Relaxed structures from a DFT study of interstitial N in Al2O3 (R-3c)

They can include metastable forms, forms that only their symmetry keeps from distorting, and reference structures, such as a clean host or a free molecule. Many lattices were held, and may come from another functional. Learned potentials proposed many of the starting structures, and made any amorphous part.

A supercell with the defect (76 Al, 1 N and 114 O atoms, charge +3), relaxed in r2SCAN:
191
Lattice="4.7596 10.9917 -4.3321 7.1393 -9.6178 -4.3321 -11.8989 -1.374 -4.3321" pbc="T T T"
O 0.781 1.269 -11.744
Al -0.088 -0.263 -11.069
N 0.253 2.214 -10.822
Al -2.517 1.408 -10.699
Al 0.014 -2.841 -10.579
Al 2.52 1.163 -10.598
O 1.35 2.576 -9.977
O -0.629 1.459 -9.936
O -3.108 -5.37 -9.755
O 4.033 -1.269 -9.76
O -3.279 0.029 -9.761
O 6.221 -0.006 -9.752
O -3.109 2.862 -9.758
O -3.111 5.387 -9.75
O -0.926 -4.137 -9.735
O 1.649 -2.88 -9.737
O -3.104 -2.846 -9.747
O -0.724 -1.264 -9.715
O 1.439 -0.058 -9.73
O 4.051 1.239 -9.735
O -0.914 4.127 -9.715
Al 0.004 -5.508 -8.903
Al -4.752 -5.433 -8.923
Al -2.396 -1.359 -8.898
Al 2.413 -1.431 -8.883
Al 7.136 -1.377 -8.906
Al -4.769 2.748 -8.899
Al 4.754 2.732 -8.899
Al -2.367 6.874 -8.912
Al -0.079 2.875 -8.651
Al -4.886 -8.101 -8.537
Al -2.373 -4.095 -8.431
Al 2.374 -4.141 -8.415
Al -4.759 0.012 -8.426
Al 4.761 -0.017 -8.412
Al 9.499 -0.01 -8.434
Al -2.425 4.155 -8.421
Al -4.741 8.209 -8.448
Al 0.087 -0.087 -8.314
Al 2.458 4.246 -8.318
O -1.716 -8.421 -7.577
O 0.7 -6.775 -7.562
O -4.013 -6.721 -7.632
O -6.211 -5.495 -7.579
O -1.452 -5.478 -7.589
O 3.291 -5.503 -7.584
O -4.018 -4.223 -7.577
O 0.727 -4.25 -7.572
O 5.479 -4.23 -7.588
O 3.117 -2.651 -7.579
O -6.402 -2.634 -7.589
O -1.639 -2.617 -7.577
O 7.866 -2.631 -7.581
O -3.817 -1.355 -7.587
O 5.68 -1.374 -7.583
O 10.449 -1.363 -7.562
O -6.407 -0.111 -7.596
O -1.61 -0.055 -7.636
O 3.097 -0.118 -7.588
O 7.86 -0.108 -7.585
O -4.029 1.489 -7.584
O 0.704 1.497 -7.592
O 5.456 1.488 -7.579
O 10.231 1.483 -7.561
O -6.221 2.743 -7.581
O 3.236 2.744 -7.636
O 8.011 2.734 -7.617
O -4.042 4.006 -7.583
O 0.782 4.026 -7.563
O 5.449 4.011 -7.591
O -6.407 5.589 -7.571
O -1.643 5.6 -7.578
O 3.147 5.667 -7.556
O -3.83 6.858 -7.586
O 0.936 6.864 -7.592
O -6.386 8.075 -7.591
O -1.637 8.114 -7.596
O -4.027 9.704 -7.601
O 0.95 -1.426 -7.543
O -1.486 2.775 -7.544
Al -2.357 -6.823 -6.829
Al -7.128 1.373 -6.752
Al 2.369 -6.878 -6.748
Al -7.175 -6.84 -6.749
Al 0 -2.781 -6.711
Al -4.752 -2.738 -6.75
Al 4.763 -2.747 -6.74
Al 9.509 -2.746 -6.744
Al -2.396 1.371 -6.725
Al 2.383 1.366 -6.728
Al 7.103 1.357 -6.749
Al -4.751 5.484 -6.734
Al 0.002 5.525 -6.717
Al 4.786 5.513 -6.71
Al -2.311 9.572 -6.75
Al 2.375 -9.617 -6.265
Al -4.768 -5.485 -6.259
Al -0.006 -5.504 -6.255
Al 4.73 -5.478 -6.277
Al -7.115 -1.39 -6.282
Al 7.142 -1.366 -6.262
Al -4.761 2.743 -6.25
Al -9.52 2.759 -6.254
Al -2.381 6.849 -6.26
Al 7.131 6.88 -6.258
Al -2.372 -1.385 -6.249
Al 2.385 -1.389 -6.231
Al 4.764 2.755 -6.244
Al 2.388 6.89 -6.238
Al -0.001 2.738 -6.124
O 6.396 -5.553 -5.453
O 4.024 -9.73 -5.424
O 1.627 -8.137 -5.422
O 6.401 -8.105 -5.4
O -1.02 -6.939 -5.43
O 3.807 -6.864 -5.445
O -3.111 -5.69 -5.402
O 1.622 -5.614 -5.407
O -5.481 -4.011 -5.42
O -0.741 -4.03 -5.41
O 4.024 -4.006 -5.413
O -3.297 -2.756 -5.424
O 1.451 -2.756 -5.395
O -8.063 -2.742 -5.421
O 6.214 -2.727 -5.419
O -5.477 -1.489 -5.427
O -0.727 -1.487 -5.412
O 4.031 -1.479 -5.413
O -10.271 -1.444 -5.358
O -7.824 0.106 -5.436
O -3.096 0.105 -5.427
O 1.644 0.115 -5.419
O 6.42 0.122 -5.422
O -10.467 1.369 -5.379
O -5.677 1.372 -5.412
O -0.922 1.362 -5.399
O 3.832 1.382 -5.425
O -7.883 2.619 -5.391
O -3.108 2.629 -5.413
O 1.658 2.637 -5.401
O 6.414 2.642 -5.424
O -5.493 4.22 -5.408
O -0.724 4.239 -5.403
O 4.023 4.231 -5.42
O -3.306 5.486 -5.421
O 1.463 5.502 -5.415
O 6.217 5.497 -5.412
O -0.729 6.759 -5.419
O 4.032 6.761 -5.398
O 1.65 8.361 -5.41
O 6.41 8.368 -5.419
O 3.838 9.629 -5.396
Al -9.429 0.023 -4.689
Al 4.718 -8.235 -4.638
Al -2.381 -4.096 -4.57
Al 2.375 -4.125 -4.569
Al -4.751 -0.008 -4.585
Al 0.001 -0.012 -4.556
Al 4.766 0.006 -4.584
Al -2.39 4.123 -4.575
Al 2.385 4.134 -4.561
Al 4.756 8.234 -4.58
Al 2.344 -6.859 -4.109
Al -4.749 -2.751 -4.103
Al 0.004 -2.744 -4.07
Al 4.754 -2.742 -4.094
Al -7.118 1.365 -4.095
Al -2.389 1.371 -4.083
Al 2.386 1.374 -4.083
Al -0.005 5.505 -4.078
Al 4.759 5.491 -4.078
O 5.383 -6.95 -3.33
O 3.084 -5.384 -3.252
O -4.032 -1.265 -3.257
O -6.227 -0.014 -3.253
O -4.041 1.254 -3.254
O -1.657 2.86 -3.255
O 0.921 -4.112 -3.234
O 3.113 -2.861 -3.246
O -1.65 -2.843 -3.245
O 0.732 -1.25 -3.233
O -1.456 0.009 -3.235
O 3.3 0.004 -3.243
O 0.733 1.266 -3.24
O 3.104 2.857 -3.231
O 0.924 4.124 -3.246
O 3.11 5.384 -3.242
Al -0.008 2.752 -2.454
Al -2.384 -1.367 -2.414
Al 2.389 -1.38 -2.424
Al -0.008 0.008 -1.916
